Relaxed structures from a DFT study of a free-standing (010) film of 6 cation layers cut from polar orthorhombic (Pca21) ZrO2; polar axis c, with 2 × (O replaced by 2 F) on each face per 27 Å² cell

They can include metastable forms, forms that only their symmetry keeps from distorting, and reference structures, such as a clean host or a free molecule. Many lattices were held, and may come from another functional. Learned potentials proposed many of the starting structures, and made any amorphous part.

A film (8 F, 20 O and 12 Zr atoms), relaxed in r2SCAN+rVV10:
40
Lattice="5.0847 0 0 0 5.2732 0 0 0 29.4" pbc="T T F"
F 4.341 3.252 7.008
F 1.798 4.644 7.009
F 4.385 0.664 7.77
F 1.843 1.962 7.77
Zr 1.196 0.122 8.627
Zr 3.739 2.505 8.627
O 5.044 3.909 9.589
O 2.502 3.991 9.589
O 2.468 1.234 10.018
O 5.011 1.394 10.018
Zr 1.23 2.79 10.976
Zr 3.773 5.11 10.976
O 3.115 3.315 11.954
O 0.573 4.586 11.954
O 3.135 0.678 12.708
O 0.593 1.949 12.708
Zr 1.272 0.151 13.679
Zr 3.815 2.477 13.679
O 0.003 3.84 14.693
O 2.546 4.061 14.694
O 0.001 1.191 15.04
O 2.544 1.437 15.041
Zr 1.251 2.767 16.06
Zr 3.794 5.135 16.06
O 2.968 3.429 17.132
O 0.425 4.473 17.132
O 3.022 0.807 17.68
O 0.48 1.822 17.679
Zr 1.334 0.085 18.725
Zr 3.876 2.544 18.725
O 0.306 3.6 19.76
O 2.848 4.302 19.762
O 5.079 0.992 20.086
O 2.537 1.638 20.086
Zr 3.613 0.074 21.289
Zr 1.071 2.558 21.288
F 2.58 3.633 22.221
F 0.038 4.272 22.219
F 2.088 0.921 22.392
F 4.63 1.712 22.391

A film (8 F, 20 O and 12 Zr atoms), relaxed in r2SCAN+rVV10:
40
Lattice="5.0847 0 0 0 5.2732 0 0 0 29.2" pbc="T T F"
F 2.242 3.666 6.987
F 4.785 4.237 6.987
F 2.563 1.175 7.382
F 0.021 1.455 7.383
Zr 3.716 2.804 8.179
Zr 1.174 5.1 8.18
O 0.415 3.374 9.213
O 2.957 4.529 9.213
O 0.501 0.696 9.882
O 3.043 1.934 9.882
Zr 3.74 0.147 10.877
Zr 1.198 2.484 10.878
O 2.475 3.842 11.887
O 5.018 4.062 11.887
O 2.484 1.206 12.245
O 5.026 1.425 12.245
Zr 3.743 2.79 13.249
Zr 1.201 5.115 13.25
O 0.482 3.342 14.255
O 3.024 4.562 14.255
O 0.482 0.706 14.944
O 3.024 1.926 14.944
Zr 3.744 0.154 15.95
Zr 1.201 2.479 15.95
O 2.484 3.843 16.954
O 5.026 4.063 16.954
O 2.476 1.207 17.313
O 5.018 1.426 17.313
Zr 3.741 2.784 18.322
Zr 1.198 5.122 18.322
O 0.502 3.334 19.317
O 3.044 4.572 19.317
O 0.416 0.739 19.987
O 2.959 1.894 19.987
Zr 3.717 0.169 21.02
Zr 1.175 2.465 21.02
F 2.565 3.814 21.817
F 0.022 4.094 21.817
F 2.244 1.032 22.213
F 4.787 1.602 22.213
